Relaxed structures: Rh(111) on HfO2(001) (baddeleyite structure)

The metal film is strained to fit the substrate, and the learned potential PET-MAD placed it. DFT then relaxed the substrate's upper half and the film's two nearest planes, with the rest of the film rigid.

The substrate's slab alone (24 Hf and 48 O atoms), relaxed in r2SCAN+rVV10:
72
Lattice="5.0923 5.1839 0 -10.1846 5.1839 0 0 0 29.4102" pbc="T T F"
O 1.488 1.514 5.5
O -3.605 6.698 5.5
O 1.488 6.698 5.5
O -6.39 4.166 5.854
O -1.298 4.166 5.854
O 3.795 4.166 5.854
Hf -9.917 5.423 6.414
Hf -4.824 5.423 6.414
Hf 0.268 5.422 6.414
Hf -2.47 2.763 6.657
Hf 2.623 2.762 6.657
Hf -2.47 7.946 6.657
O -0.964 1.546 7.155
O -6.056 6.729 7.155
O -0.964 6.729 7.155
O -4.054 3.871 7.583
O 1.039 3.871 7.583
O -4.054 9.055 7.583
O -8.776 6.386 8.057
O -3.684 6.386 8.057
O 1.408 6.386 8.057
O -6.828 3.508 8.587
O -1.736 3.508 8.587
O 3.356 3.508 8.587
Hf -0.063 2.372 8.974
Hf -5.155 7.555 8.974
Hf -0.063 7.555 8.974
Hf -8.012 4.947 9.362
Hf -2.92 4.947 9.362
Hf 2.172 4.947 9.362
O -1.264 0.927 9.732
O -6.357 6.111 9.732
O -1.264 6.111 9.732
O -4.505 3.844 10.377
O 0.587 3.844 10.377
O -4.505 9.028 10.377
O 1.056 1.32 10.68
O -4.036 6.504 10.68
O 1.056 6.504 10.68
O -7.24 4.243 11.218
O -2.148 4.243 11.218
O 2.944 4.243 11.218
Hf -5.603 5.419 11.625
Hf -0.511 5.419 11.625
Hf 4.582 5.419 11.625
Hf -3.358 2.82 12.008
Hf 1.735 2.82 12.008
Hf -3.358 8.004 12.008
O -1.695 1.668 12.402
O -6.787 6.852 12.402
O -1.695 6.852 12.402
O -4.825 3.987 12.916
O 0.267 3.987 12.916
O -4.825 9.171 12.916
O 0.622 1.32 13.426
O -4.47 6.504 13.426
O 0.622 6.504 13.426
O -2.449 3.656 13.817
O 2.643 3.656 13.817
O -2.449 8.84 13.817
Hf -0.957 2.424 14.332
Hf -6.05 7.608 14.332
Hf -0.957 7.608 14.332
Hf -8.781 4.953 14.572
Hf -3.688 4.953 14.572
Hf 1.404 4.953 14.572
O -7.223 6.213 15.141
O -2.131 6.213 15.142
O 2.962 6.213 15.141
O -4.911 3.678 15.48
O 0.181 3.678 15.48
O -4.911 8.862 15.48

The strained film alone (52 Rh atoms), relaxed in r2SCAN+rVV10:
52
Lattice="5.0923 5.1839 0 -10.1846 5.1839 0 0 0 29.4102" pbc="T T F"
Rh -1.017 1.604 17.779
Rh 1.725 2.002 17.779
Rh -5.326 3.199 17.779
Rh -2.584 3.597 17.779
Rh 0.158 3.996 17.779
Rh 2.9 4.395 17.779
Rh -6.893 5.192 17.779
Rh -4.151 5.591 17.779
Rh -1.409 5.99 17.779
Rh 1.333 6.389 17.779
Rh -5.717 7.585 17.779
Rh -2.976 7.984 17.779
Rh -4.542 9.977 17.779
Rh -2.486 2.068 19.953
Rh 0.256 2.467 19.953
Rh -6.795 3.663 19.953
Rh -4.053 4.062 19.953
Rh -1.311 4.461 19.953
Rh 1.431 4.859 19.953
Rh 4.173 5.258 19.953
Rh -8.362 5.657 19.953
Rh -5.62 6.056 19.953
Rh -2.878 6.455 19.953
Rh -0.136 6.853 19.953
Rh -7.187 8.05 19.953
Rh -4.444 8.448 19.953
Rh 0.36 0.945 22.116
Rh -3.949 2.54 22.116
Rh -1.207 2.939 22.116
Rh 1.535 3.337 22.116
Rh -5.516 4.534 22.116
Rh -2.774 4.933 22.116
Rh -0.032 5.331 22.116
Rh 2.71 5.73 22.116
Rh -7.082 6.528 22.116
Rh -4.341 6.926 22.116
Rh -1.598 7.325 22.116
Rh -5.907 8.92 22.116
Rh -3.165 9.319 22.116
Rh -1.076 1.477 24.303
Rh 1.666 1.875 24.303
Rh -5.385 3.072 24.303
Rh -2.643 3.47 24.303
Rh 0.099 3.869 24.303
Rh 2.841 4.268 24.303
Rh -6.952 5.065 24.303
Rh -4.21 5.464 24.303
Rh -1.468 5.863 24.303
Rh 1.274 6.262 24.303
Rh -5.777 7.458 24.303
Rh -3.035 7.857 24.303
Rh -4.602 9.851 24.303
